Relaxed structures from a DFT study of RuO(OH) adsorbed on Ru/Si-terminated CsCl-type RuSi(110)

They can include metastable forms and reference structures, such as a clean host or a free molecule. Learned potentials proposed many of the starting structures, and made any amorphous part.

A slab (HO2Ru33Si32, net moment 0.7 μB), relaxed in rev-vdW-DF2 with the first 32 atoms held:
68
Lattice="10.1525 0 0 -3.3842 9.5719 0 0 0 22.5" pbc="T T F"
Ru 0.846 1.196 6
Si 3.384 1.196 6
Ru 5.922 1.196 6
Si 8.46 1.196 6
Si 0 3.59 6
Ru 2.538 3.59 6
Si 5.076 3.59 6
Ru 7.614 3.59 6
Ru -0.846 5.982 6
Si 1.692 5.982 6
Ru 4.23 5.982 6
Si 6.768 5.982 6
Si -1.692 8.375 6
Ru 0.846 8.375 6
Si 3.384 8.375 6
Ru 5.922 8.375 6
Si 0 0 8.072
Ru 2.538 0 8.072
Si 5.076 0 8.072
Ru 7.614 0 8.072
Ru -0.846 2.393 8.072
Si 1.692 2.393 8.072
Ru 4.23 2.393 8.072
Si 6.768 2.393 8.072
Si -1.692 4.786 8.072
Ru 0.846 4.786 8.072
Si 3.384 4.786 8.072
Ru 5.922 4.786 8.072
Ru -2.538 7.179 8.072
Si 0 7.179 8.072
Ru 2.538 7.179 8.072
Si 5.076 7.179 8.072
Ru 0.855 1.21 10.087
Ru 5.898 1.214 10.095
Ru 7.615 3.588 10.082
Ru -0.825 5.967 10.094
Ru 4.228 5.973 10.085
Ru 0.853 8.373 10.083
Ru 5.924 8.377 10.065
Si 3.389 1.202 10.222
Si 8.463 1.186 10.162
Si -0.009 3.586 10.212
Ru 2.536 3.597 10.157
Si 5.078 3.585 10.219
Si 1.692 5.992 10.211
Si 6.769 5.991 10.161
Si -1.7 8.371 10.158
Si 3.398 8.375 10.163
Ru 9.265 2.348 12.118
Ru 5.966 4.823 12.117
Ru 2.578 7.223 12.117
Ru 7.6 7.191 12.101
Ru -0.867 9.515 12.113
Ru 4.238 9.569 12.104
Ru 4.3 2.338 12.233
Si 6.766 2.385 12.241
Si 8.457 4.79 12.241
Ru 0.758 4.854 12.231
Si -0.005 7.187 12.24
Si 1.701 9.565 12.227
Si 1.564 2.204 12.274
Si 3.513 4.936 12.251
Si 5.108 7.222 12.34
Si 6.74 9.532 12.348
Ru 2.51 3.597 13.892
O 1.1 4.694 14.219
O 4.099 2.458 14.409
H 3.834 1.573 14.724

A slab (HO2Ru33Si32, net moment 1.1 μB), relaxed in rev-vdW-DF2 with the first 32 atoms held:
68
Lattice="10.1525 0 0 -3.3842 9.5719 0 0 0 22.5" pbc="T T F"
Ru 0.846 1.196 6
Si 3.384 1.196 6
Ru 5.922 1.196 6
Si 8.46 1.196 6
Si 0 3.59 6
Ru 2.538 3.59 6
Si 5.076 3.59 6
Ru 7.614 3.59 6
Ru -0.846 5.982 6
Si 1.692 5.982 6
Ru 4.23 5.982 6
Si 6.768 5.982 6
Si -1.692 8.375 6
Ru 0.846 8.375 6
Si 3.384 8.375 6
Ru 5.922 8.375 6
Si 0 0 8.072
Ru 2.538 0 8.072
Si 5.076 0 8.072
Ru 7.614 0 8.072
Ru -0.846 2.393 8.072
Si 1.692 2.393 8.072
Ru 4.23 2.393 8.072
Si 6.768 2.393 8.072
Si -1.692 4.786 8.072
Ru 0.846 4.786 8.072
Si 3.384 4.786 8.072
Ru 5.922 4.786 8.072
Ru -2.538 7.179 8.072
Si 0 7.179 8.072
Ru 2.538 7.179 8.072
Si 5.076 7.179 8.072
Ru 0.852 1.215 10.099
Ru 5.924 1.183 10.095
Ru 2.53 3.575 10.093
Si 5.054 3.571 10.146
Ru 7.566 3.584 10.077
Ru -0.842 6.027 10.072
Ru 4.225 5.952 10.067
Si -1.67 8.406 10.139
Ru 0.86 8.398 10.081
Ru 5.972 8.38 10.071
Si 3.391 1.197 10.183
Si 8.459 1.191 10.164
Si -0.038 3.61 10.216
Si 1.69 5.982 10.155
Si 6.779 5.978 10.217
Si 3.408 8.356 10.192
Ru 4.263 2.409 12.117
Ru 9.298 2.367 12.143
Ru 0.884 4.774 12.141
Ru 2.49 7.173 12.119
Ru -0.85 9.548 12.115
Ru 4.247 9.555 12.124
Si 5.082 0.007 12.216
Si 1.705 2.376 12.21
Si 6.806 2.462 12.245
Ru 5.885 4.885 12.214
Ru 7.593 7.15 12.22
Si 3.427 4.837 12.265
Si -0.071 7.094 12.255
Si 6.744 9.49 12.254
Si 4.887 7.215 12.734
Si -1.342 4.566 13.079
Ru 6.87 5.962 14.23
O 5.147 7.115 14.519
O 8.364 4.825 14.646
H 5.31 8.012 14.882

A slab (HO2Ru33Si32), relaxed in rev-vdW-DF2 with the first 32 atoms held:
68
Lattice="10.1525 0 0 -3.3842 9.5719 0 0 0 22.5" pbc="T T F"
Ru 0.846 1.196 6
Si 3.384 1.196 6
Ru 5.922 1.196 6
Si 8.46 1.196 6
Si 0 3.59 6
Ru 2.538 3.59 6
Si 5.076 3.59 6
Ru 7.614 3.59 6
Ru -0.846 5.982 6
Si 1.692 5.982 6
Ru 4.23 5.982 6
Si 6.768 5.982 6
Si -1.692 8.375 6
Ru 0.846 8.375 6
Si 3.384 8.375 6
Ru 5.922 8.375 6
Si 0 0 8.072
Ru 2.538 0 8.072
Si 5.076 0 8.072
Ru 7.614 0 8.072
Ru -0.846 2.393 8.072
Si 1.692 2.393 8.072
Ru 4.23 2.393 8.072
Si 6.768 2.393 8.072
Si -1.692 4.786 8.072
Ru 0.846 4.786 8.072
Si 3.384 4.786 8.072
Ru 5.922 4.786 8.072
Ru -2.538 7.179 8.072
Si 0 7.179 8.072
Ru 2.538 7.179 8.072
Si 5.076 7.179 8.072
Ru 5.932 8.398 10.041
Ru 0.859 1.208 10.084
Ru 5.893 1.209 10.126
Ru 7.63 3.57 10.068
Ru 4.223 5.948 10.123
Ru -0.865 6.006 10.075
Si 6.76 6.024 10.149
Ru 0.841 8.392 10.081
Si 3.38 1.198 10.21
Si 8.461 1.181 10.174
Si -0.013 3.566 10.153
Ru 2.58 3.556 10.152
Si 5.101 3.588 10.217
Si 1.663 6.002 10.17
Si 3.405 8.344 10.195
Si -1.698 8.384 10.168
Ru 9.322 2.345 12.127
Ru 0.741 4.762 12.091
Ru 6.068 4.754 12.148
Ru 2.443 7.243 12.131
Ru 7.563 7.187 12.126
Ru 4.241 9.496 12.135
Ru -0.871 9.565 12.127
Si 5.045 0.028 12.238
Si 6.844 2.328 12.217
Si 1.681 2.377 12.247
Si 3.147 4.884 12.171
Ru 4.296 2.394 12.283
Si 8.454 4.747 12.282
Si -0.057 7.162 12.255
Si 6.718 9.512 12.268
Si 5.116 7.223 12.87
Ru 4.509 4.682 13.971
O 4.629 6.617 14.343
O 4.292 2.752 14.434
H 5.112 2.389 14.822

A slab (HO2Ru33Si32, net moment 0.8 μB), relaxed in rev-vdW-DF2 with the first 32 atoms held:
68
Lattice="10.1525 0 0 -3.3842 9.5719 0 0 0 22.5" pbc="T T F"
Ru 0.846 1.196 6
Si 3.384 1.196 6
Ru 5.922 1.196 6
Si 8.46 1.196 6
Si 0 3.59 6
Ru 2.538 3.59 6
Si 5.076 3.59 6
Ru 7.614 3.59 6
Ru -0.846 5.982 6
Si 1.692 5.982 6
Ru 4.23 5.982 6
Si 6.768 5.982 6
Si -1.692 8.375 6
Ru 0.846 8.375 6
Si 3.384 8.375 6
Ru 5.922 8.375 6
Si 0 0 8.072
Ru 2.538 0 8.072
Si 5.076 0 8.072
Ru 7.614 0 8.072
Ru -0.846 2.393 8.072
Si 1.692 2.393 8.072
Ru 4.23 2.393 8.072
Si 6.768 2.393 8.072
Si -1.692 4.786 8.072
Ru 0.846 4.786 8.072
Si 3.384 4.786 8.072
Ru 5.922 4.786 8.072
Ru -2.538 7.179 8.072
Si 0 7.179 8.072
Ru 2.538 7.179 8.072
Si 5.076 7.179 8.072
Ru 0.848 1.196 10.082
Ru 5.922 1.194 10.065
Ru 2.514 3.607 10.095
Ru 7.622 3.595 10.085
Ru 4.235 5.978 10.083
Ru 0.837 8.363 10.087
Ru 5.944 8.361 10.094
Si 3.395 1.197 10.163
Si 8.453 1.193 10.161
Si 0.005 3.59 10.219
Si 5.08 3.576 10.163
Ru -0.854 5.982 10.157
Si 1.689 5.977 10.222
Si 6.759 5.979 10.211
Si -1.692 8.385 10.213
Si 3.385 8.385 10.158
Ru 7.599 0.009 12.102
Ru 2.568 0.054 12.119
Ru 9.286 2.339 12.117
Ru 4.235 2.387 12.104
Ru 5.893 4.734 12.117
Ru 2.585 7.218 12.114
Si 10.148 0.002 12.241
Si 1.698 2.397 12.24
Ru 0.92 4.738 12.234
Si 3.393 4.78 12.226
Si 5.068 7.181 12.24
Ru 7.522 7.239 12.231
Si 5.105 0.04 12.349
Si 6.738 2.348 12.34
Si 8.361 4.615 12.251
Si 0.136 7.361 12.274
Ru -0.863 6.006 13.892
O -2.363 6.975 14.219
O 0.735 4.88 14.408
H 1.482 5.422 14.728
